Relaxed structures from a DFT study of In on Ga's site at the threading mixed (a+c) dislocation in GaN (P63mc)

They can include metastable forms and reference structures, such as a clean host or a free molecule. Learned potentials proposed many of the starting structures, and made any amorphous part.

The defect in the dipole's cell (Ga335InN336), relaxed in r2SCAN:
672
Lattice="19.2073 -19.3712 2.4399 18.9034 19.3712 -3.2153 0 0 10.3674" pbc="T T T"
N 16.948 11.998 -1.87
N 20.164 11.986 -1.758
N 23.339 11.997 -1.793
N 15.476 14.847 -1.815
N 18.725 14.776 -1.661
N 21.707 9.211 -1.623
Ga 13.671 10.168 -1.551
N 21.921 14.767 -1.641
Ga 28.044 7.447 -1.507
Ga 26.456 10.164 -1.373
N 20.629 17.539 -1.434
N 17.452 17.577 -1.446
Ga 16.884 10.121 -1.277
Ga 15.334 12.951 -1.32
Ga 24.912 7.424 -1.204
Ga 24.943 12.921 -1.189
Ga 26.62 4.716 -1.125
Ga 18.545 7.348 -1.145
Ga 20.095 10.143 -1.111
Ga 23.314 10.168 -1.143
Ga 18.566 12.906 -1.132
Ga 21.773 12.91 -1.097
Ga 21.757 7.365 -1.048
Ga 17.151 15.705 -1.003
Ga 20.332 4.6 -0.914
Ga 23.513 4.637 -0.937
Ga 20.359 15.676 -0.941
Ga 28.59 2.091 -0.791
Ga 25.462 1.907 -0.69
Ga 19.083 18.455 -0.716
Ga 35.334 0.981 -0.631
Ga 32.202 1.269 -0.618
Ga 19.14 1.814 -0.622
Ga 22.303 1.858 -0.629
Ga 30.313 -0.506 -0.486
N 32.566 4.786 -0.374
Ga 21.06 -0.932 -0.291
Ga 24.222 -0.893 -0.317
Ga 27.363 -0.811 -0.331
N 7.08 4.641 -0.28
Ga 12.851 0.536 -0.127
Ga 34.169 3.789 -0.116
N 10.355 4.575 -0.111
N 8.861 7.396 -0.062
Ga 26.215 -3.633 0.027
Ga 9.884 0.842 0.03
Ga 3.567 0.922 0.049
Ga 6.732 0.914 0.038
N 31.307 -4.39 0.117
N 10.52 10.209 0.1
Ga 29.489 -3.551 0.245
N 12.117 7.324 0.222
Ga 16.794 -3.803 0.319
Ga 5.444 3.696 0.263
Ga 8.655 3.664 0.331
N 29.555 4.797 0.269
N 13.723 4.405 0.41
N 27.982 7.469 0.433
N 13.715 10.183 0.421
Ga 7.21 6.469 0.455
Ga 11.929 3.574 0.56
Ga 10.427 6.413 0.641
N 15.325 7.284 0.592
N 26.412 10.185 0.57
N 15.37 12.972 0.648
Ga 31.27 -6.286 0.724
N 12.204 -4.772 0.726
Ga 31.19 4.078 0.715
N 24.894 7.417 0.741
N 16.907 10.126 0.688
Ga 15.4 -6.59 0.835
N 26.595 4.689 0.817
N 18.561 7.329 0.818
N 20.102 10.143 0.841
N 23.289 10.175 0.803
N 18.565 12.925 0.827
N 24.9 12.953 0.758
N 10.645 -7.437 0.883
N 17.124 4.502 0.926
Ga 29.608 6.604 0.885
N 21.759 7.363 0.901
Ga 12.077 9.206 0.867
N 21.748 12.934 0.856
N 33.482 -1.651 0.996
N 20.36 4.571 1.045
N 23.525 4.612 1.013
Ga 13.671 6.288 1.02
N 17.129 15.733 0.957
N 20.323 15.708 1.015
Ga 13.846 -9.27 1.073
Ga 28.024 9.274 1.059
Ga 13.689 12.06 1.071
N 7.552 -7.386 1.232
Ga 13.847 -4.064 1.187
Ga 33.126 -3.531 1.243
N 28.647 2.008 1.159
Ga 15.268 9.176 1.188
N 19.042 18.496 1.237
Ga 12.278 -6.585 1.334
N 9.226 -4.665 1.264
N 35.356 1.033 1.328
N 32.234 1.345 1.322
N 19.169 1.772 1.337
N 22.334 1.827 1.329
N 25.498 1.868 1.268
Ga 26.504 6.532 1.315
Ga 24.891 9.247 1.343
Ga 16.928 11.985 1.348
N 30.295 -0.529 1.439
N 16.011 1.635 1.352
Ga 28.195 3.836 1.409
Ga 16.948 6.398 1.403
Ga 18.494 9.196 1.405
Ga 23.342 12.009 1.438
Ga 15.446 14.803 1.397
Ga 10.696 -9.24 1.501
N 6.161 -4.601 1.492
Ga 20.178 6.439 1.549
Ga 23.381 6.47 1.52
Ga 21.715 9.226 1.463
Ga 20.153 11.993 1.467
N 11.202 -1.986 1.562
N 24.247 -0.929 1.638
N 27.378 -0.856 1.619
Ga 15.597 3.509 1.582
Ga 18.699 14.752 1.559
Ga 21.901 14.751 1.59
N 8.059 -1.847 1.68
N 14.764 -1.369 1.704
N 17.905 -1.064 1.724
N 21.085 -0.971 1.666
Ga 35.141 -0.851 1.739
Ga 18.806 3.644 1.743
Ga 25.14 3.728 1.683
Ga 9.166 -6.503 1.777
Ga 10.832 -3.824 1.848
N 4.895 -1.829 1.756
N 12.834 0.568 1.803
Ga 21.997 3.692 1.77
N 34.143 3.87 1.817
Ga 17.428 17.54 1.778
Ga 20.601 17.516 1.792
N 23.036 -3.715 1.948
Ga 32.113 -0.577 1.882
N 19.876 -3.754 2.023
N 26.244 -3.675 1.989
N 3.594 0.945 2.004
N 6.757 0.941 1.992
N 9.898 0.883 1.982
Ga 23.972 0.946 2.049
Ga 27.158 1.031 1.99
Ga 30.356 1.474 2.027
N 23.07 -14.724 2.123
Ga 7.768 -3.706 2.131
Ga 17.67 0.824 2.104
Ga 20.808 0.904 2.08
Ga 33.848 2.017 2.126
N 19.9 -14.719 2.191
N 21.625 -6.489 2.192
N 24.818 -6.46 2.174
Ga 4.629 -3.689 2.25
N 29.514 -3.56 2.193
Ga 14.656 0.574 2.249
N 5.469 3.721 2.221
N 21.631 -11.98 2.271
N 24.828 -11.968 2.253
N 23.27 -9.225 2.263
N 26.487 -9.197 2.322
N 28.057 -6.398 2.326
N 16.773 -3.887 2.256
N 8.685 3.699 2.294
N 16.783 -14.653 2.385
N 18.476 -11.967 2.434
N 20.095 -9.247 2.361
N 18.475 -6.541 2.375
Ga 19.557 -1.888 2.442
Ga 22.72 -1.843 2.387
Ga 25.886 -1.792 2.383
Ga 29.053 -1.666 2.36
Ga 12.879 -1.4 2.405
Ga 9.707 -1.003 2.383
Ga 6.52 -0.929 2.448
N 7.232 6.488 2.415
Ga 19.607 -18.448 2.522
Ga 16.392 -2.04 2.534
Ga 3.346 -0.921 2.486
N 11.96 3.596 2.518
N 31.068 3.759 2.53
N 16.939 -9.257 2.621
N 10.462 6.43 2.608
Ga 21.476 -15.682 2.724
N 31.337 -6.289 2.702
Ga 21.495 -4.625 2.692
Ga 24.672 -4.584 2.67
Ga 11.564 1.699 2.714
Ga 2.045 1.849 2.731
Ga 8.385 1.818 2.724
Ga 5.212 1.851 2.71
Ga 18.337 -15.673 2.838
N 15.335 -11.935 2.754
Ga 23.239 -7.371 2.846
N 15.342 -6.562 2.773
Ga 27.93 -4.495 2.799
N 29.548 6.538 2.823
N 12.111 9.198 2.839
Ga 20.063 -12.918 2.943
Ga 23.224 -12.907 2.854
Ga 21.698 -10.154 2.94
Ga 24.875 -10.125 2.913
Ga 26.443 -7.326 2.902
Ga 18.391 -4.686 2.86
Ga 7.1 4.614 2.942
Ga 32.673 4.686 2.873
Ga 28.083 -10.112 3.037
N 13.789 -9.24 3.013
Ga 20.091 -7.411 2.953
N 13.73 -3.783 3.005
N 13.73 6.296 2.998
N 27.979 9.243 3
N 13.712 12.07 3.044
Ga 18.554 -10.163 3.12
Ga 29.677 -7.271 3.139
Ga 10.359 4.531 3.102
Ga 16.94 -12.883 3.18
N 12.204 -11.895 3.202
Ga 16.97 -7.441 3.237
N 33.112 -3.528 3.197
Ga 8.849 7.38 3.155
N 15.296 9.173 3.159
N 12.216 -6.528 3.274
Ga 15.32 -4.724 3.331
N 28.098 3.743 3.347
N 26.451 6.487 3.259
N 24.869 9.228 3.283
Ga 10.485 10.196 3.311
N 16.949 11.999 3.315
Ga 15.415 -10.143 3.449
N 10.641 -9.206 3.441
Ga 31.355 -4.42 3.353
N 16.971 6.377 3.37
Ga 12.076 7.299 3.431
N 18.503 9.189 3.359
N 21.709 9.217 3.434
N 20.165 12.006 3.417
N 23.34 12.018 3.38
N 15.476 14.848 3.369
N 15.534 3.516 3.521
Ga 29.701 4.744 3.513
N 20.164 6.412 3.499
N 23.353 6.435 3.463
N 18.724 14.78 3.52
N 21.921 14.77 3.545
Ga 13.832 -12.801 3.598
N 25.075 3.673 3.629
Ga 13.757 4.417 3.644
Ga 13.669 10.168 3.631
Ga 13.841 -7.446 3.672
N 9.107 -6.462 3.721
N 35.106 -0.81 3.691
N 18.761 3.611 3.701
N 21.946 3.651 3.725
Ga 28.046 7.448 3.676
N 20.629 17.541 3.749
N 17.452 17.579 3.737
N 10.737 -3.74 3.783
N 32.083 -0.563 3.818
Ga 15.29 7.291 3.802
Ga 26.464 10.165 3.812
Ga 12.269 -10.107 3.871
Ga 16.878 10.121 3.907
Ga 15.333 12.953 3.863
Ga 12.352 -4.728 3.971
N 20.753 0.855 4.033
N 23.908 0.892 4.005
N 27.09 0.972 3.95
N 30.29 1.36 3.966
Ga 18.541 7.348 4.044
Ga 24.917 7.423 3.985
Ga 20.084 10.151 4.004
Ga 23.326 10.177 3.972
Ga 24.944 12.926 3.995
Ga 10.71 -7.416 4.127
N 7.703 -3.656 4.076
N 17.62 0.781 4.053
N 33.841 2.096 4.075
Ga 17.079 4.551 4.138
Ga 26.621 4.715 4.058
Ga 21.758 7.354 4.07
Ga 18.566 12.912 4.053
Ga 21.774 12.914 4.093
N 4.579 -3.65 4.201
Ga 33.464 -1.723 4.216
N 14.617 0.545 4.182
Ga 23.515 4.637 4.247
Ga 17.15 15.707 4.18
Ga 20.357 15.678 4.242
N 22.668 -1.895 4.342
N 25.836 -1.849 4.338
N 28.977 -1.757 4.315
N 12.825 -1.329 4.341
N 9.648 -0.951 4.343
Ga 20.329 4.601 4.273
N 19.506 -1.943 4.396
N 3.296 -0.88 4.44
N 6.463 -0.883 4.404
Ga 28.591 2.09 4.392
N 19.63 -18.417 4.478
Ga 7.578 -7.384 4.474
Ga 9.255 -4.69 4.508
N 16.389 -2.119 4.484
Ga 25.463 1.907 4.492
Ga 19.083 18.456 4.468
N 21.445 -4.665 4.644
N 24.644 -4.619 4.63
Ga 35.335 0.979 4.552
Ga 32.203 1.268 4.566
Ga 15.988 1.707 4.575
Ga 19.14 1.814 4.561
Ga 22.302 1.859 4.555
N 21.494 -15.659 4.677
Ga 6.154 -4.617 4.726
Ga 30.314 -0.507 4.697
N 11.502 1.782 4.673
N 1.997 1.89 4.685
N 5.169 1.891 4.664
N 8.346 1.866 4.681
N 18.343 -15.64 4.787
N 23.233 -12.891 4.808
N 23.22 -7.387 4.801
N 18.315 -4.743 4.805
N 27.92 -4.545 4.769
Ga 11.15 -2.073 4.795
N 32.568 4.784 4.809
N 20.057 -12.901 4.892
N 21.684 -10.151 4.891
N 24.88 -10.122 4.871
N 20.047 -7.43 4.9
N 26.447 -7.342 4.866
Ga 8.027 -1.881 4.907
Ga 14.735 -1.288 4.941
Ga 17.884 -1.003 4.946
Ga 21.06 -0.932 4.892
Ga 24.222 -0.893 4.867
Ga 27.364 -0.811 4.853
N 7.08 4.641 4.904
N 28.106 -10.113 5.003
Ga 4.867 -1.852 4.984
N 16.912 -12.86 5.121
N 18.52 -10.162 5.065
N 29.712 -7.288 5.113
Ga 12.851 0.536 5.057
Ga 34.17 3.787 5.067
N 10.354 4.574 5.073
N 8.86 7.396 5.122
Ga 18.093 -17.504 5.241
N 16.903 -7.471 5.179
Ga 23.012 -3.68 5.176
Ga 26.215 -3.633 5.211
Ga 9.883 0.841 5.214
Ga 3.568 0.921 5.232
Ga 6.732 0.913 5.221
N 15.203 -4.814 5.268
N 31.307 -4.389 5.301
Ga 19.864 -3.714 5.256
N 10.517 10.209 5.283
Ga 19.954 -14.755 5.426
Ga 23.106 -14.751 5.352
N 15.361 -10.16 5.39
Ga 21.625 -6.463 5.424
Ga 24.801 -6.432 5.4
Ga 29.489 -3.551 5.429
Ga 5.444 3.696 5.446
N 12.116 7.323 5.405
N 13.766 -12.843 5.537
Ga 21.661 -11.991 5.504
Ga 24.838 -11.977 5.479
Ga 23.276 -9.215 5.493
Ga 26.473 -9.191 5.544
Ga 28.021 -6.377 5.544
Ga 16.794 -3.803 5.503
Ga 8.654 3.664 5.515
N 29.557 4.796 5.452
Ga 16.859 -14.706 5.626
Ga 20.122 -9.239 5.598
N 13.768 -7.48 5.611
Ga 18.498 -6.512 5.616
N 13.722 4.403 5.593
Ga 7.21 6.469 5.638
N 27.986 7.469 5.617
N 13.705 10.184 5.603
Ga 18.528 -11.986 5.673
Ga 11.928 3.573 5.743
N 12.208 -10.137 5.81
Ga 10.426 6.412 5.825
N 15.322 7.283 5.775
N 26.444 10.189 5.754
N 15.363 12.976 5.83
Ga 16.987 -9.268 5.863
Ga 31.27 -6.286 5.908
N 12.205 -4.771 5.909
Ga 31.192 4.076 5.899
N 24.893 7.418 5.933
N 16.877 10.13 5.871
N 19.975 10.217 5.939
N 23.408 10.246 5.899
N 24.917 12.975 5.944
Ga 15.403 -11.972 5.996
Ga 15.4 -6.589 6.018
N 26.597 4.687 6.001
N 21.763 7.216 6.006
N 18.562 7.331 6.01
N 21.748 12.931 6.049
N 18.547 12.951 6.012
N 10.646 -7.435 6.067
N 17.121 4.5 6.109
Ga 29.611 6.602 6.068
Ga 12.071 9.206 6.05
N 17.122 15.743 6.141
N 33.482 -1.65 6.18
N 20.347 4.541 6.232
N 23.536 4.587 6.199
Ga 13.67 6.286 6.204
Ga 28.041 9.272 6.245
N 20.321 15.711 6.199
Ga 13.848 -9.27 6.256
N 28.647 2.007 6.343
Ga 13.685 12.06 6.254
Ga 12.275 -11.933 6.445
N 7.553 -7.384 6.417
N 9.227 -4.663 6.448
Ga 13.848 -4.063 6.37
Ga 33.125 -3.53 6.426
Ga 15.252 9.175 6.372
N 19.041 18.498 6.422
Ga 12.279 -6.583 6.518
N 35.355 1.034 6.511
N 32.234 1.345 6.505
N 16.01 1.634 6.536
N 19.164 1.759 6.521
N 22.333 1.818 6.512
N 25.501 1.861 6.451
Ga 26.507 6.531 6.498
Ga 24.923 9.258 6.521
Ga 16.92 11.99 6.529
N 30.295 -0.529 6.622
Ga 28.197 3.836 6.592
Ga 16.946 6.396 6.586
Ga 18.461 9.208 6.584
In 21.712 9.229 6.627
Ga 20.125 12.014 6.648
Ga 23.366 12.028 6.62
Ga 15.443 14.806 6.58
Ga 10.7 -9.239 6.682
N 6.162 -4.598 6.673
N 11.202 -1.985 6.745
Ga 20.175 6.405 6.732
Ga 23.388 6.438 6.704
Ga 18.691 14.766 6.744
N 21.084 -0.976 6.849
N 24.247 -0.932 6.821
N 27.38 -0.859 6.802
Ga 15.593 3.508 6.765
Ga 21.901 14.755 6.772
N 4.895 -1.827 6.94
N 8.059 -1.845 6.863
N 14.763 -1.37 6.888
N 17.903 -1.069 6.908
Ga 35.141 -0.85 6.923
Ga 18.797 3.628 6.93
Ga 25.147 3.717 6.869
Ga 9.168 -6.502 6.961
Ga 10.832 -3.823 7.032
N 12.833 0.568 6.987
Ga 21.996 3.682 6.953
N 34.143 3.87 7.001
Ga 17.426 17.545 6.963
Ga 20.601 17.518 6.976
N 23.036 -3.716 7.132
Ga 32.114 -0.577 7.066
N 18.045 -17.454 7.195
N 19.876 -3.756 7.207
N 26.244 -3.676 7.173
N 3.594 0.946 7.187
N 6.757 0.942 7.176
N 9.898 0.883 7.165
Ga 23.972 0.943 7.233
Ga 27.16 1.028 7.174
Ga 30.356 1.473 7.211
N 23.07 -14.724 7.307
Ga 7.769 -3.704 7.314
Ga 17.666 0.817 7.289
Ga 20.806 0.899 7.265
Ga 33.848 2.018 7.31
N 19.901 -14.72 7.375
N 24.828 -11.969 7.437
N 23.27 -9.225 7.447
N 21.625 -6.49 7.375
N 24.817 -6.46 7.358
N 16.773 -3.889 7.44
Ga 4.63 -3.687 7.433
N 29.515 -3.561 7.377
Ga 14.655 0.574 7.433
N 5.469 3.721 7.404
N 21.631 -11.98 7.455
N 20.095 -9.248 7.545
N 26.486 -9.197 7.505
N 28.056 -6.398 7.509
Ga 29.053 -1.667 7.544
N 8.685 3.699 7.478
N 16.784 -14.654 7.569
N 18.476 -11.968 7.617
N 18.476 -6.541 7.558
Ga 19.556 -1.891 7.626
Ga 22.72 -1.845 7.571
Ga 25.886 -1.793 7.567
Ga 12.878 -1.4 7.588
Ga 9.707 -1.002 7.567
Ga 6.521 -0.929 7.632
N 7.232 6.488 7.598
Ga 19.607 -18.449 7.706
Ga 16.39 -2.043 7.718
Ga 3.346 -0.921 7.669
N 11.96 3.596 7.701
N 31.068 3.76 7.715
N 16.94 -9.257 7.804
N 10.462 6.43 7.792
Ga 21.476 -15.683 7.907
N 15.336 -11.936 7.938
N 31.335 -6.289 7.886
Ga 21.495 -4.625 7.876
Ga 24.672 -4.585 7.854
Ga 11.564 1.699 7.898
Ga 2.045 1.849 7.915
Ga 8.385 1.818 7.908
Ga 5.212 1.852 7.893
Ga 18.338 -15.674 8.021
Ga 23.224 -12.908 8.037
Ga 23.239 -7.372 8.03
N 15.343 -6.563 7.957
Ga 18.39 -4.687 8.044
Ga 27.93 -4.495 7.982
N 29.547 6.538 8.007
N 12.112 9.198 8.023
Ga 20.064 -12.919 8.126
Ga 21.698 -10.154 8.124
Ga 24.874 -10.126 8.097
Ga 20.091 -7.412 8.137
Ga 26.442 -7.326 8.086
Ga 7.099 4.614 8.126
Ga 32.673 4.686 8.057
Ga 28.081 -10.113 8.221
N 13.793 -9.24 8.196
N 13.731 -3.782 8.189
N 13.731 6.296 8.182
N 27.975 9.242 8.186
N 13.713 12.069 8.228
Ga 18.555 -10.163 8.304
Ga 29.675 -7.271 8.323
Ga 10.359 4.531 8.285
Ga 8.849 7.38 8.338
N 15.298 9.171 8.345
Ga 16.941 -12.884 8.363
N 12.206 -11.895 8.386
Ga 16.971 -7.442 8.421
N 33.109 -3.526 8.38
N 26.448 6.487 8.441
N 12.219 -6.527 8.457
Ga 15.32 -4.726 8.514
Ga 31.352 -4.419 8.535
N 28.098 3.743 8.531
N 24.851 9.235 8.472
Ga 10.486 10.196 8.495
Ga 15.418 -10.144 8.633
N 10.652 -9.205 8.623
N 16.974 6.377 8.552
Ga 12.077 7.299 8.615
N 18.519 9.197 8.55
N 15.535 3.517 8.705
Ga 29.701 4.744 8.697
N 20.178 6.417 8.691
N 23.337 6.44 8.658
Ga 13.833 -12.803 8.781
N 25.074 3.672 8.815
Ga 13.758 4.417 8.829
Ga 13.843 -7.446 8.855
N 9.114 -6.458 8.903
N 35.104 -0.806 8.875
N 18.761 3.61 8.887
N 21.947 3.647 8.907
N 10.74 -3.738 8.967
N 32.082 -0.562 9.001
Ga 15.292 7.29 8.986
Ga 12.275 -10.108 9.054
N 27.09 0.971 9.134
N 30.29 1.36 9.15
Ga 12.353 -4.728 9.155
N 17.62 0.78 9.238
N 20.753 0.853 9.218
N 23.909 0.891 9.189
Ga 10.714 -7.415 9.31
N 7.709 -3.649 9.26
N 33.84 2.098 9.259
Ga 17.079 4.552 9.323
N 4.579 -3.647 9.385
Ga 33.463 -1.722 9.4
N 14.618 0.545 9.366
N 22.668 -1.895 9.526
N 25.836 -1.85 9.522
N 28.977 -1.757 9.499
N 12.826 -1.328 9.524
N 9.65 -0.949 9.526
N 19.506 -1.944 9.58
N 3.296 -0.878 9.623
N 6.463 -0.881 9.588
N 19.63 -18.417 9.662
Ga 7.586 -7.38 9.655
Ga 9.258 -4.687 9.691
N 16.389 -2.119 9.668
N 21.445 -4.666 9.828
N 24.644 -4.62 9.814
Ga 15.988 1.708 9.759
N 5.168 1.892 9.848
N 21.494 -15.659 9.861
Ga 6.161 -4.605 9.911
N 11.503 1.783 9.857
N 1.997 1.891 9.868
N 8.346 1.866 9.864
N 18.343 -15.64 9.97
N 23.233 -12.891 9.991
N 23.22 -7.387 9.985
N 26.447 -7.342 10.05
N 18.315 -4.744 9.989
N 27.92 -4.546 9.953
Ga 11.15 -2.072 9.979
N 20.057 -12.901 10.076
N 21.684 -10.151 10.074
N 24.881 -10.122 10.054
N 20.047 -7.431 10.084
Ga 8.029 -1.877 10.091
Ga 14.735 -1.288 10.125
Ga 17.884 -1.003 10.13
N 18.519 -10.162 10.249
N 28.107 -10.113 10.187
Ga 4.866 -1.849 10.168
N 16.911 -12.86 10.304
N 29.713 -7.288 10.297
Ga 18.093 -17.503 10.425
N 16.902 -7.472 10.363
Ga 19.863 -3.715 10.44
Ga 23.012 -3.681 10.359
Ga 23.106 -14.751 10.536
N 15.203 -4.815 10.452
Ga 19.953 -14.755 10.61
N 15.36 -10.16 10.574
Ga 21.625 -6.463 10.608
Ga 24.801 -6.432 10.584
N 13.765 -12.843 10.721
Ga 21.661 -11.991 10.688
Ga 24.838 -11.977 10.663
Ga 23.276 -9.215 10.677
Ga 26.473 -9.191 10.727
Ga 28.021 -6.377 10.728
Ga 16.858 -14.706 10.81
Ga 20.121 -9.239 10.782
N 13.767 -7.48 10.795
Ga 18.497 -6.512 10.799
Ga 18.528 -11.986 10.856
N 12.206 -10.137 10.994
Ga 16.987 -9.268 11.047
Ga 15.402 -11.972 11.18
Ga 12.274 -11.933 11.629
N 18.044 -17.453 12.378
